Relaxed structures: Pm-3m CsCl(110) on Pbcn MgTe2O5(110)

3 cells of CsCl(110) on 1 of MgTe2O5(110), with [1-10] along [001]; the film is strained by +4.4% and +2.6% in the plane and −2.4% along its normal. The learned potential PET-MAD placed the film on the substrate, for up to three pairs of terminations. DFT then relaxed up to 6 Å on each side of the interface, with the rest of the substrate held and the rest of the film rigid, and the same atoms of each slab alone.

The interface (21 Cl, 21 Cs, 16 Mg, 80 O and 32 Te atoms), relaxed in r2SCAN+rVV10:
170
Lattice="5.9394 0 0 0 12.8125 0 0 0 57.6" pbc="T T F"
O 5.033 2.162 7.312
O 4.38 5.747 7.276
O 3.872 8.57 7.311
O 4.528 12.153 7.278
Mg 4.424 3.891 7.876
Mg 4.486 10.297 7.877
Te 5.604 0.608 8.115
Te 3.306 7.014 8.117
O 2.667 3.514 8.679
O 0.304 9.923 8.68
O 5.152 4.279 9.698
O 3.75 10.682 9.696
O 4.622 0.672 9.819
O 4.297 7.09 9.816
Te 0.034 5.898 10.164
Te 2.935 12.303 10.164
Te 2.901 3.342 10.496
Te 0.069 9.751 10.497
O 1.518 1.948 10.718
O 1.449 8.354 10.721
O 1.851 4.83 11.004
O 1.12 11.24 11.002
Te 0.036 2.204 12.041
O 5.618 5.855 11.998
Te 2.933 8.611 12.041
O 3.293 12.257 11.997
O 0.307 0.555 12.861
O 2.661 6.961 12.86
Mg 1.485 5.295 12.981
Mg 1.485 11.702 12.981
O 1.09 3.225 13.235
O 1.88 9.631 13.235
O 4.059 1.948 13.4
O 4.85 8.354 13.4
Mg 4.455 6.284 13.654
Mg 4.455 12.69 13.654
O 3.265 4.608 13.812
O 5.644 11.014 13.812
Te 3.004 2.942 14.582
O 0.295 5.761 14.599
Te 5.905 9.349 14.582
O 2.674 12.167 14.599
O 4.85 0.397 15.675
O 4.059 6.804 15.675
O 4.455 3.219 15.932
O 4.455 9.625 15.932
Te 5.905 1.86 16.168
Te 3.004 8.267 16.168
Te 0.035 5.653 16.43
Te 2.935 12.06 16.43
O 1.485 4.295 16.666
O 1.485 10.701 16.666
O 1.88 0.71 16.923
O 1.09 7.117 16.923
O 5.644 1.753 18
Te 2.935 4.572 18.017
O 3.265 8.159 18
Te 0.035 10.978 18.017
O 2.674 2.906 18.786
O 0.295 9.312 18.786
Mg 1.485 1.23 18.944
Mg 1.485 7.636 18.944
O 1.88 5.566 19.198
O 1.09 11.972 19.198
O 4.85 4.289 19.363
O 4.059 10.695 19.363
Mg 4.455 2.218 19.617
Mg 4.455 8.625 19.617
O 3.265 0.542 19.776
O 5.644 6.949 19.776
Te 5.905 5.283 20.545
Te 3.004 11.69 20.545
O 0.295 1.695 20.562
O 2.674 8.102 20.562
O 4.059 2.738 21.638
O 4.85 9.145 21.638
O 4.455 5.56 21.896
O 4.455 11.966 21.896
Te 3.004 4.202 22.132
Te 5.905 10.608 22.132
Te 0.035 1.588 22.393
Te 2.935 7.994 22.393
O 1.485 0.23 22.629
O 1.485 6.636 22.629
O 1.09 3.051 22.887
O 1.88 9.457 22.887
Te 2.935 0.506 23.98
O 3.265 4.094 23.963
Te 0.035 6.913 23.98
O 5.644 10.5 23.963
O 0.295 5.247 24.749
O 2.674 11.653 24.749
Mg 1.485 3.571 24.907
Mg 1.485 9.977 24.907
O 1.88 1.501 25.161
O 1.09 7.907 25.161
O 4.85 0.224 25.326
O 4.059 6.63 25.326
Mg 4.434 4.545 25.583
Mg 4.461 10.964 25.559
O 5.622 2.875 25.744
O 3.28 9.291 25.693
Te 5.911 1.221 26.528
Te 2.992 7.638 26.492
O 0.347 10.481 26.539
O 2.648 3.99 26.558
O 4.799 5.051 27.59
O 4.103 11.396 27.605
O 4.464 7.919 27.812
O 4.49 1.429 27.946
Te 5.872 6.529 28.026
Te 3.121 0.073 28.244
Te 2.933 4.015 28.398
Te 5.937 10.317 28.352
O 1.663 9.04 28.563
O 1.228 2.905 28.711
O 2.098 5.638 28.77
O 0.825 11.859 28.976
O 5.664 6.483 29.854
Te 2.965 9.149 29.988
O 3.4 12.542 30.028
Te 0.562 2.87 30.55
Mg 1.434 6.125 30.722
Mg 1.515 12.14 30.838
O 2.713 7.577 30.911
O 1.391 1.308 31.018
O 1.779 4.178 31.108
O 1.99 10.232 31.129
Cs 3.488 0.99 33.199
Cl 0.603 6.917 33.182
Cl 0.451 11.791 33.167
Cs 3.6 5.112 33.32
Cs 3.658 9.284 33.467
Cl 0.268 2.96 33.568
Cs 0.597 9.376 36.134
Cl 3.509 11.486 36.125
Cs 0.516 0.824 36.166
Cl 3.442 2.968 36.194
Cs 0.555 5.084 36.188
Cl 3.538 7.245 36.189
Cs 3.512 0.825 38.983
Cl 0.542 2.96 38.983
Cs 3.512 5.096 38.983
Cl 0.542 7.231 38.983
Cs 3.512 9.367 38.983
Cl 0.542 11.502 38.983
Cs 0.542 0.825 41.807
Cl 3.512 2.96 41.807
Cs 0.542 5.096 41.807
Cl 3.512 7.231 41.807
Cs 0.542 9.367 41.807
Cl 3.512 11.502 41.807
Cs 3.512 0.825 44.632
Cl 0.542 2.96 44.632
Cs 3.512 5.096 44.632
Cl 0.542 7.231 44.632
Cs 3.512 9.367 44.632
Cl 0.542 11.502 44.632
Cs 0.554 0.833 47.468
Cl 3.504 2.956 47.473
Cs 0.554 5.104 47.468
Cl 3.504 7.227 47.473
Cs 0.554 9.375 47.468
Cl 3.504 11.498 47.473
Cs 3.511 0.825 50.282
Cl 0.538 2.957 50.277
Cs 3.511 5.096 50.282
Cl 0.538 7.228 50.277
Cs 3.511 9.367 50.282
Cl 0.538 11.499 50.277

The strained slab of Pm-3m CsCl(110) alone (21 Cl and 21 Cs atoms), relaxed in r2SCAN+rVV10:
42
Lattice="5.9394 0 0 0 12.8125 0 0 0 30.24" pbc="T T F"
Cs 3.528 0.832 6.637
Cl 0.55 2.964 6.643
Cs 3.537 5.109 6.637
Cl 0.537 7.236 6.643
Cs 3.54 9.375 6.634
Cl 0.546 11.506 6.642
Cs 0.557 0.82 9.446
Cl 3.532 2.963 9.439
Cs 0.56 5.093 9.45
Cl 3.521 7.237 9.449
Cs 0.554 9.376 9.444
Cl 3.524 11.511 9.445
Cs 3.525 0.828 12.307
Cl 0.556 2.963 12.307
Cs 3.525 5.099 12.307
Cl 0.556 7.234 12.307
Cs 3.525 9.37 12.307
Cl 0.556 11.505 12.307
Cs 0.556 0.828 15.132
Cl 3.525 2.963 15.132
Cs 0.556 5.099 15.132
Cl 3.525 7.234 15.132
Cs 0.556 9.37 15.132
Cl 3.525 11.505 15.132
Cs 3.525 0.828 17.956
Cl 0.556 2.963 17.956
Cs 3.525 5.099 17.956
Cl 0.556 7.234 17.956
Cs 3.525 9.37 17.956
Cl 0.556 11.505 17.956
Cs 0.568 0.836 20.792
Cl 3.518 2.959 20.797
Cs 0.568 5.107 20.792
Cl 3.518 7.23 20.797
Cs 0.568 9.378 20.792
Cl 3.518 11.501 20.797
Cs 3.525 0.828 23.606
Cl 0.551 2.96 23.601
Cs 3.525 5.099 23.606
Cl 0.551 7.231 23.601
Cs 3.525 9.37 23.606
Cl 0.551 11.502 23.601
